Relaxed structures from a DFT study of the asymmetric 61.9° grain boundary (1 -5 5)/(-7 -1 1) (Σ17) in fluorite NiSi2

They can include metastable forms and reference structures, such as a clean host or a free molecule. Learned potentials proposed many of the starting structures, and made any amorphous part.

A form of the boundary (86 Ni and 172 Si atoms), relaxed in r2SCAN:
258
Lattice="7.6171 0 -0.0015 1.9043 13.5992 -0.0126 -3.7642 4.8429 33.1835" pbc="T T T"
Ni 0 0 0
Ni 3.809 0 0
Si 1.903 1.346 0.196
Si 5.711 1.341 0.189
Si 1.904 4.022 0.576
Si 5.717 4.012 0.57
Ni 3.816 5.343 0.723
Ni 7.614 5.352 0.739
Si 1.909 6.66 0.952
Si 5.712 6.67 0.973
Si 1.908 9.319 1.327
Si 5.714 9.317 1.346
Ni 3.809 10.646 1.486
Ni 7.621 10.642 1.472
Si 1.905 11.969 1.685
Si 5.715 11.969 1.683
Si 0.006 1.07 2.081
Si 3.805 1.072 2.079
Ni 1.905 2.436 2.269
Ni 5.714 2.409 2.263
Si 3.817 3.767 2.447
Si 7.611 3.767 2.451
Si 3.814 6.408 2.819
Si 7.619 6.412 2.83
Ni 1.911 7.723 3.019
Ni 5.713 7.729 3.066
Si 3.811 9.065 3.216
Si 7.621 9.062 3.204
Si 3.815 11.714 3.576
Si 7.618 11.714 3.567
Ni 1.912 13.026 3.733
Ni 5.712 13.032 3.73
Si 1.906 0.743 3.88
Si 5.716 0.737 3.904
Si 5.714 3.45 4.338
Si 1.906 3.48 4.345
Ni 3.825 4.846 4.535
Ni 7.603 4.839 4.538
Si 1.899 6.208 4.782
Si 5.72 6.228 4.826
Si 1.902 8.872 5.104
Si 5.726 8.855 5.191
Ni 7.618 10.141 5.179
Ni 3.816 10.156 5.205
Si 1.892 11.433 5.542
Si 5.732 11.436 5.541
Si 1.908 14 5.843
Si 5.716 13.998 5.844
Ni 1.908 1.736 5.915
Ni 5.717 1.729 5.958
Si 0.007 3.081 6.098
Si 3.81 3.08 6.093
Si -0.005 6.069 6.601
Si 3.815 6.056 6.592
Ni 1.889 7.39 6.812
Ni 5.722 7.415 6.999
Si 3.746 8.712 7.144
Si 7.681 8.864 7.174
Si 3.81 11.073 7.494
Ni 1.92 12.44 7.613
Ni 5.706 12.441 7.615
Si 7.622 13.727 7.682
Si 3.814 13.893 7.745
Si 1.91 2.957 7.893
Si 5.722 3.016 7.907
Ni 0.024 4.27 7.979
Ni 3.799 4.27 7.974
Si 1.906 5.576 8.227
Si 5.719 5.453 8.319
Si 7.63 11.074 8.451
Si 5.736 7.9 9.222
Ni 1.926 7.533 9.489
Si 2.038 13.683 9.486
Si 5.604 13.72 9.476
Ni 1.914 1.621 9.712
Si 5.728 1.601 9.719
Si 0.511 3.591 10.109
Si 3.315 3.598 10.104
Ni 1.845 11.483 10.096
Ni 5.824 11.557 10.103
Si 1.921 5.578 10.632
Si 5.729 5.773 10.618
Si 3.826 7.449 10.705
Si 0.023 7.451 10.707
Si 1.933 9.33 10.926
Si 5.725 9.479 11.001
Ni 1.807 15.179 11.137
Ni 5.838 15.21 11.137
Si 3.824 11.202 11.272
Si 7.645 11.19 11.388
Ni 0.002 5.339 11.862
Ni 3.84 5.339 11.858
Si 1.899 12.961 11.89
Si 5.752 12.998 11.894
Si 3.826 14.888 12.223
Ni -0.016 9.057 12.384
Ni 3.862 9.055 12.381
Si 7.629 14.907 12.445
Si -0.029 3.193 12.731
Si 3.871 3.204 12.74
Si 5.728 5.028 13.146
Si 1.922 5.096 13.14
Ni 3.828 12.723 13.157
Ni 0.016 12.719 13.254
Si 0.013 6.985 13.449
Si 3.832 6.986 13.444
Si 1.927 8.806 13.649
Si 5.727 8.791 13.73
Ni 1.919 2.921 13.981
Ni 5.732 2.919 14.128
Si 0.006 10.602 14.109
Si 3.838 10.619 14.072
Si 1.943 12.49 14.497
Si 5.709 12.479 14.499
Ni 1.927 6.738 14.773
Ni 5.726 6.697 14.788
Si 3.824 14.357 14.828
Si 0.019 14.345 14.926
Si 0.048 2.667 15.331
Si 3.794 2.664 15.326
Ni 1.932 10.356 15.397
Ni 5.722 10.357 15.445
Si 1.923 4.564 15.667
Si 5.735 4.567 15.721
Si 0.027 6.45 16.068
Si 3.817 6.456 16.084
Ni 1.954 14.096 16.198
Ni 5.697 14.092 16.189
Si 1.932 8.3 16.456
Si 5.723 8.286 16.465
Si 0.027 10.126 16.722
Si 3.819 10.112 16.731
Ni 0.054 4.321 16.998
Ni 3.797 4.317 16.989
Si 1.934 11.957 17.103
Si 5.724 11.962 17.119
Si 0.015 13.846 17.466
Si 3.828 13.848 17.52
Ni 0.029 8.055 17.742
Ni 3.819 8.057 17.791
Si 1.956 15.749 17.861
Si 5.703 15.745 17.856
Si 5.732 4.067 18.261
Si 1.927 4.055 18.36
Ni 0.025 11.715 18.399
Ni 3.824 11.674 18.415
Si 0.042 5.933 18.688
Si 3.808 5.922 18.691
Si 1.913 7.793 19.115
Si 5.745 7.81 19.078
Ni 0.019 15.493 19.059
Ni 3.832 15.491 19.206
Si 0.024 9.621 19.457
Si 3.823 9.607 19.538
Si 1.919 11.427 19.743
Si 5.738 11.427 19.738
Ni 5.735 5.694 19.933
Ni 1.923 5.689 20.03
Si 3.829 13.316 20.047
Si 0.023 13.384 20.041
Si 1.88 15.208 20.448
Si 5.78 15.22 20.456
Si -1.879 3.505 20.743
Ni 1.889 9.358 20.806
Ni 5.767 9.356 20.803
Si 1.925 3.524 20.964
Si -0.001 5.414 21.293
Si 3.852 5.451 21.297
Ni 1.911 13.074 21.329
Ni 5.749 13.073 21.325
Si -1.894 7.222 21.799
Si 1.927 7.21 21.915
Ni 1.817 16.801 22.037
Ni 3.944 3.233 22.05
Si 0.026 8.933 22.186
Si 3.818 9.082 22.261
Si 1.925 10.963 22.482
Si 5.728 10.962 22.48
Si 0.022 12.64 22.569
Si 3.83 12.835 22.555
Ni -0.073 6.855 23.084
Ni 3.905 6.93 23.092
Si 2.435 14.814 23.083
Si 5.24 14.821 23.078
Si 0.023 16.811 23.468
Ni 3.836 16.791 23.475
Si 0.147 4.693 23.712
Si 3.713 4.729 23.701
Ni 3.825 10.879 23.698
Si 0.014 10.512 23.965
Si -1.879 7.338 24.737
Si 0.031 12.959 24.868
Si 3.845 12.837 24.96
Ni 1.952 14.142 25.213
Ni 5.727 14.143 25.208
Si 0.029 15.397 25.28
Si 3.84 15.455 25.294
Si 1.937 4.519 25.442
Si -1.871 4.686 25.505
Ni 0.045 5.971 25.572
Ni 3.831 5.972 25.574
Si 1.94 7.339 25.693
Si -1.93 9.549 26.013
Si 2.005 9.7 26.043
Ni 0.028 10.997 26.188
Ni 3.862 11.022 26.375
Si 5.756 12.343 26.586
Si 1.936 12.356 26.596
Si 1.94 15.333 27.094
Si 5.744 15.332 27.089
Ni 0.034 16.683 27.229
Si 0.034 4.414 27.343
Si 3.843 4.412 27.344
Ni 3.843 16.676 27.272
Si 0.018 6.976 27.646
Si 3.858 6.979 27.646
Ni -1.867 8.271 28.009
Ni 1.935 8.257 27.983
Si 0.025 9.557 27.996
Si 3.849 9.541 28.083
Si 0.031 12.184 28.362
Si 3.852 12.204 28.406
Ni -1.852 13.573 28.649
Ni 1.926 13.566 28.652
Si 3.844 14.932 28.842
Si 0.037 14.962 28.849
Si 0.035 17.675 29.283
Si 3.845 17.669 29.307
Ni 0.039 5.381 29.457
Ni 3.839 5.387 29.454
Si -1.867 6.698 29.62
Si 1.936 6.699 29.612
Si 1.94 9.347 29.971
Si -1.87 9.35 29.983
Ni 0.038 10.683 30.122
Ni 3.84 10.689 30.168
Si -1.868 12 30.358
Si 1.937 12.004 30.368
Si -1.86 14.645 30.736
Si 1.934 14.645 30.74
Ni 0.037 16.003 30.924
Ni 3.846 15.977 30.918
Si 1.945 17.34 31.108
Si 5.745 17.343 31.106
Si 0.036 6.443 31.504
Si 3.846 6.443 31.502
Ni -1.871 7.77 31.715
Ni 1.942 7.766 31.701
Si 0.037 9.095 31.841
Si 3.843 9.094 31.86
Si 0.039 11.742 32.214
Si 3.842 11.753 32.235
Ni -1.863 13.061 32.448
Ni 1.935 13.069 32.464
Si 0.034 14.401 32.617
Si 3.847 14.39 32.611
Si 0.04 17.071 32.998
Si 3.847 17.066 32.991

A form of the boundary (86 Ni and 172 Si atoms), relaxed in r2SCAN:
258
Lattice="7.6171 0 0.0005 1.9043 13.5992 -0.0068 -3.7913 4.8339 33.1329" pbc="T T T"
Ni 0 0 0
Ni 3.809 0 0.001
Si 1.903 1.349 0.203
Si 5.711 1.348 0.209
Si 1.904 4.023 0.575
Si 5.712 4.021 0.583
Ni 7.618 5.35 0.727
Ni 3.807 5.351 0.722
Si 1.904 6.662 0.955
Si 5.713 6.661 0.96
Si 1.906 9.314 1.324
Si 5.715 9.314 1.329
Ni 3.811 10.645 1.447
Ni 7.618 10.647 1.456
Si 1.907 11.966 1.671
Si 5.713 11.965 1.669
Si 0.002 1.082 2.077
Si 3.807 1.084 2.074
Ni 1.905 2.446 2.275
Ni 5.713 2.438 2.287
Si 3.811 3.792 2.471
Si 7.616 3.791 2.473
Si 3.811 6.398 2.828
Si 7.618 6.399 2.829
Ni 1.906 7.711 3.034
Ni 5.714 7.712 3.043
Si 3.809 9.055 3.17
Si 7.617 9.054 3.172
Si 3.809 11.716 3.546
Si 7.62 11.723 3.552
Ni 1.909 13.039 3.705
Ni 5.711 13.039 3.699
Si 1.905 0.738 3.878
Si 5.716 0.732 3.892
Si 5.713 3.445 4.375
Si 1.902 3.468 4.361
Ni 3.814 4.866 4.594
Ni 7.61 4.868 4.592
Si 1.904 6.25 4.84
Si 5.712 6.264 4.862
Si 1.906 8.871 5.129
Si 5.716 8.868 5.15
Ni 3.813 10.136 5.127
Ni 7.617 10.142 5.127
Si 1.909 11.43 5.524
Si 5.709 11.432 5.5
Si 5.7 13.943 5.846
Ni 1.901 1.69 5.929
Si 1.917 13.93 5.865
Ni 5.717 1.645 5.97
Si 0.004 3.028 6.082
Si 3.805 3.021 6.085
Si 0.004 6.145 6.642
Si 3.806 6.152 6.643
Ni 1.903 7.482 6.983
Ni 5.717 7.513 7.057
Si 3.795 8.937 7.102
Si 7.632 8.928 7.089
Ni 5.687 12.4 7.604
Ni 1.916 12.391 7.679
Si 5.716 2.972 7.826
Si 3.802 13.82 7.776
Si 7.624 13.758 7.804
Si 1.904 2.946 7.879
Ni 0.008 4.279 7.922
Ni 3.804 4.28 7.919
Si 1.905 5.479 8.277
Si 5.713 5.491 8.261
Si 3.828 11.124 8.448
Si 7.575 11.095 8.359
Ni 1.913 9.76 8.546
Si 1.913 7.667 9.367
Si 5.722 7.723 9.384
Si 5.726 13.842 9.416
Si 1.941 13.792 9.457
Ni 1.912 1.628 9.661
Ni 5.723 11.558 10.004
Si 5.734 2.479 10.063
Si 0.566 3.716 10.137
Si 3.267 3.725 10.135
Ni 1.921 5.652 10.533
Si 5.731 4.931 10.553
Si 0.017 7.256 10.781
Si 3.811 7.262 10.781
Si 1.913 9.67 10.881
Si 5.724 9.483 10.986
Ni -0.058 1.642 11.164
Ni 3.888 1.666 11.155
Si 7.654 11.241 11.24
Si 3.784 11.252 11.227
Si 1.883 12.944 11.739
Si 5.731 13.042 11.815
Ni -0.059 5.266 11.916
Ni 3.902 5.275 11.918
Ni 0.026 9.084 12.31
Ni 3.8 9.089 12.304
Si 3.821 14.929 12.256
Si 7.626 14.926 12.405
Si -0.003 3.184 12.8
Si 3.828 3.194 12.798
Si 1.921 5.096 13.039
Ni 3.8 12.729 13.103
Si 5.728 5.023 13.176
Ni 7.622 12.72 13.151
Si 0.013 6.992 13.386
Si 3.822 6.997 13.389
Si 1.915 8.818 13.629
Si 5.719 8.816 13.621
Si 3.812 10.623 14.037
Ni 1.914 2.925 14.053
Ni 5.722 2.894 14.146
Si 0.01 10.612 14.051
Si 1.918 12.479 14.437
Si 5.703 12.475 14.428
Ni 1.917 6.759 14.721
Ni 5.729 6.754 14.741
Si 3.807 14.335 14.812
Si 0.008 14.312 14.876
Si 0.035 2.66 15.341
Si 3.795 2.66 15.338
Ni 1.918 10.362 15.388
Ni 5.715 10.356 15.373
Si 1.917 4.61 15.634
Si 5.726 4.601 15.69
Si 0.023 6.48 16.033
Si 3.813 6.477 16.029
Ni 5.697 14.051 16.147
Ni 1.931 14.054 16.157
Si 1.917 8.302 16.426
Si 5.723 8.3 16.439
Si 0.007 10.133 16.687
Si 3.813 10.131 16.7
Ni 0.033 4.382 16.979
Ni 3.799 4.379 16.97
Si 1.917 11.956 17.098
Si 5.707 11.954 17.094
Si 0.004 13.832 17.436
Si 3.813 13.823 17.492
Ni 3.812 8.071 17.739
Ni 0.015 8.077 17.754
Si 1.935 15.773 17.789
Si 5.695 15.773 17.786
Si 1.923 4.098 18.314
Si 5.722 4.121 18.251
Ni 0.002 11.679 18.386
Ni 3.813 11.674 18.406
Si 0.027 5.958 18.698
Si 3.813 5.954 18.689
Ni 0.008 15.539 18.98
Si 1.918 7.81 19.09
Si 5.72 7.821 19.076
Ni 3.816 15.509 19.074
Si 0.011 9.617 19.506
Si 3.815 9.615 19.497
Si 1.908 11.436 19.738
Si 5.717 11.441 19.74
Ni -1.892 5.713 19.975
Ni 1.93 5.704 20.024
Si 0.002 13.41 19.951
Si 3.809 13.337 20.088
Si 1.902 15.239 20.328
Si 5.733 15.249 20.326
Si -1.896 3.507 20.721
Ni 1.93 9.344 20.823
Ni 5.704 9.349 20.816
Si 1.909 3.504 20.871
Ni 1.828 13.158 21.209
Ni 5.789 13.167 21.211
Si -0.001 5.391 21.312
Si 3.847 5.489 21.388
Si -1.924 7.192 21.887
Si 1.946 7.181 21.899
Ni 1.842 16.767 21.972
Ni 5.788 16.791 21.963
Si 0.006 8.95 22.14
Si 3.817 8.763 22.246
Si 1.919 11.171 22.346
Si 5.713 11.177 22.345
Ni 3.809 12.782 22.594
Si -0.001 13.503 22.574
Si 2.463 14.708 22.992
Si 5.164 14.717 22.99
Ni 0.007 6.876 23.123
Si -0.004 15.954 23.063
Ni 3.818 16.805 23.466
Si 0.004 4.591 23.711
Si 3.789 4.641 23.669
Si 0.008 10.71 23.743
Si 3.817 10.766 23.76
Ni 3.818 8.673 24.581
Si 1.902 7.309 24.678
Si -1.845 7.338 24.768
Si 3.825 12.955 24.849
Si 0.017 12.942 24.866
Ni 1.926 14.154 25.208
Ni 5.722 14.154 25.204
Si 3.826 15.487 25.248
Si -1.894 4.675 25.323
Si 0.014 15.462 25.301
Si 1.928 4.613 25.351
Ni 3.814 6.042 25.447
Ni 0.043 6.034 25.523
Si -1.902 9.506 26.038
Si 1.935 9.496 26.025
Ni 0.013 10.92 26.069
Ni 3.827 10.951 26.144
Si 1.925 12.282 26.483
Si 5.726 12.288 26.484
Si 1.925 15.412 27.041
Si 5.726 15.405 27.045
Ni 3.829 16.743 27.198
Ni 0.013 16.788 27.156
Si 0.03 4.49 27.28
Si 3.813 4.503 27.262
Si 0.021 7.001 27.626
Si 3.822 7.003 27.603
Ni -1.887 8.292 28
Ni 1.917 8.297 28
Si 0.014 9.566 27.977
Si 3.824 9.562 27.998
Si 0.018 12.169 28.265
Si 3.826 12.183 28.287
Ni -1.88 13.565 28.535
Ni 1.916 13.568 28.533
Si 0.017 14.989 28.752
Si 3.828 14.965 28.765
Si 0.015 17.702 29.235
Si 3.825 17.695 29.248
Ni 0.019 5.394 29.428
Ni 3.821 5.394 29.422
Si -1.89 6.71 29.574
Si 1.921 6.717 29.581
Si -1.887 9.379 29.954
Si 1.921 9.378 29.957
Ni 0.016 10.721 30.084
Ni 3.825 10.722 30.092
Si -1.888 12.035 30.298
Si 1.92 12.035 30.299
Si -1.886 14.642 30.654
Si 1.919 14.641 30.656
Ni 0.017 15.995 30.84
Ni 3.825 15.987 30.851
Si 5.728 17.351 31.05
Si 1.923 17.349 31.052
Si 0.017 6.468 31.458
Si 3.823 6.467 31.456
Ni -1.888 7.786 31.67
Ni 1.919 7.788 31.68
Si 0.015 9.12 31.798
Si 3.824 9.119 31.802
Si 0.017 11.772 32.166
Si 3.826 11.771 32.172
Ni -1.887 13.083 32.4
Ni 1.923 13.082 32.405
Si 0.018 14.412 32.543
Si 3.826 14.41 32.552
Si 0.019 17.085 32.918
Si 3.827 17.084 32.924
